Relaxed structures: R-3c RhF3(01-12) on Pnna SnWO4(010)

1 cell of RhF3(01-12) on 1 of SnWO4(010), with [2-1-10] along [001]; the film is strained by +4.8% and +2.9% in the plane and −0.6% along its normal. The learned potential PET-MAD placed the film on the substrate, for up to three pairs of terminations. DFT then relaxed up to 6 Å on each side of the interface, with the rest of the substrate held and the rest of the film rigid, and the same atoms of each slab alone.

The interface (42 F, 32 O, 14 Rh, 8 Sn and 8 W atoms), relaxed in r2SCAN+rVV10:
104
Lattice="4.9797 0 0 0 5.5638 0 0 0 61.44" pbc="T T F"
Sn 3.763 3.904 6.757
O 4.376 2.086 7.606
O 0.465 4.723 7.654
O 2.319 0.748 8.738
O 2.748 3.66 8.694
W 3.699 1.724 9.271
W 1.234 4.558 9.313
O 4.814 0.427 9.848
O 0.26 3.183 9.88
O 2.979 2.248 10.941
O 1.988 5.019 11.004
Sn 1.387 1.391 12.172
Sn 3.593 4.173 12.172
O 2.982 0.553 13.388
O 1.998 3.335 13.388
O 0.001 2.081 14.531
O 4.978 4.863 14.531
W 3.735 0.894 15.088
W 1.245 3.675 15.088
O 2.489 2.081 15.646
O 2.491 4.863 15.646
O 4.487 0.553 16.789
O 0.492 3.335 16.789
Sn 1.103 1.391 18.005
Sn 3.877 4.173 18.005
O 4.487 2.229 19.222
O 0.492 5.011 19.222
O 2.489 0.701 20.364
O 2.491 3.483 20.364
W 3.735 1.888 20.922
W 1.245 4.67 20.922
O 0.001 0.701 21.479
O 4.978 3.483 21.479
O 2.982 2.229 22.622
O 1.998 5.011 22.622
Sn 1.387 1.391 23.839
Sn 3.593 4.173 23.839
O 2.981 0.57 25.046
O 2.028 3.264 25.085
O 4.715 2.394 26.127
O 0.205 5.188 26.083
W 3.768 1.011 26.72
W 1.291 3.889 26.707
O 2.7 4.817 27.247
O 2.298 1.927 27.488
O 4.655 0.802 28.313
O 0.542 3.531 28.313
Sn 1.15 1.787 29.263
F 2.138 5.509 29.819
F 3.734 3.299 31.004
F 4.473 0.458 31.172
Rh 0.382 2.193 31.634
Rh 2.824 5.013 31.647
F 1.211 3.952 32.114
F 1.948 1.123 32.292
F 3.592 4.673 33.423
F 4.4 2.016 33.472
F 1.832 2.804 34.643
F 1.129 0.015 34.653
Rh 0.237 1.732 35.218
Rh 2.734 4.503 35.208
F 3.611 0.663 35.768
F 4.348 3.442 35.774
F 1.092 1.485 36.978
F 1.891 4.272 36.98
F 3.617 2.318 38.181
F 4.35 5.098 38.186
Rh 0.247 1.252 38.751
Rh 2.737 4.034 38.751
F 1.858 0.189 39.317
F 1.121 2.973 39.311
F 4.381 1.019 40.522
F 3.582 3.795 40.521
F 1.86 1.844 41.728
F 1.127 4.628 41.724
Rh 0.247 0.78 42.294
Rh 2.737 3.562 42.293
F 4.348 2.499 42.86
F 3.611 5.283 42.853
F 1.092 0.542 44.064
F 1.891 3.329 44.065
F 3.617 1.374 45.266
F 4.35 4.154 45.271
Rh 0.247 0.309 45.836
Rh 2.737 3.09 45.836
F 1.121 2.029 46.396
F 1.858 4.809 46.402
F 4.381 0.075 47.608
F 3.582 2.852 47.606
F 1.86 0.9 48.814
F 1.127 3.685 48.809
Rh 2.733 2.618 49.377
Rh 0.243 5.399 49.379
F 4.332 1.546 49.938
F 3.619 4.33 49.939
F 1.939 2.392 51.16
F 1.113 5.163 51.153
F 3.708 0.472 52.41
F 4.415 3.257 52.422
Rh 0.353 4.974 52.945
Rh 2.829 2.178 52.965
F 1.26 1.088 53.535
F 1.91 3.861 53.564
F 3.573 1.965 54.667

The strained slab of R-3c RhF3(01-12) alone (42 F and 14 Rh atoms), relaxed in r2SCAN+rVV10:
56
Lattice="4.9797 0 0 0 5.5638 0 0 0 38.4" pbc="T T F"
F 1.856 5.135 6.85
F 4.189 0.502 7.96
F 3.568 3.271 7.96
Rh 2.638 4.947 8.545
Rh 0.134 2.157 8.567
F 1.739 1.084 9.102
F 1.07 3.843 9.128
F 3.559 4.741 10.345
F 4.368 1.971 10.351
F 1.14 0.01 11.561
F 1.863 2.787 11.565
Rh 0.258 1.724 12.114
Rh 2.748 4.506 12.114
F 3.617 0.66 12.672
F 4.354 3.44 12.678
F 1.099 1.482 13.883
F 1.898 4.27 13.884
F 3.623 2.315 15.085
F 4.357 5.095 15.09
Rh 0.254 1.25 15.655
Rh 2.743 4.031 15.655
F 1.865 0.186 16.221
F 1.127 2.97 16.215
F 4.387 1.016 17.426
F 3.589 3.793 17.425
F 1.867 1.841 18.633
F 1.133 4.625 18.628
Rh 0.254 0.778 19.198
Rh 2.743 3.56 19.197
F 4.354 2.496 19.764
F 3.617 5.28 19.758
F 1.099 0.539 20.968
F 1.898 3.326 20.969
F 3.623 1.372 22.171
F 4.357 4.151 22.175
Rh 0.254 0.306 22.74
Rh 2.743 3.088 22.74
F 1.127 2.027 23.3
F 1.865 4.806 23.306
F 4.387 0.072 24.512
F 3.589 2.849 24.51
F 1.867 0.898 25.718
F 1.133 3.682 25.713
Rh 2.74 2.615 26.281
Rh 0.249 5.396 26.283
F 4.339 1.544 26.842
F 3.625 4.327 26.843
F 1.945 2.389 28.064
F 1.119 5.161 28.057
F 3.715 0.47 29.314
F 4.422 3.255 29.326
Rh 0.359 4.972 29.849
Rh 2.835 2.175 29.869
F 1.266 1.085 30.439
F 1.917 3.858 30.468
F 3.579 1.962 31.571
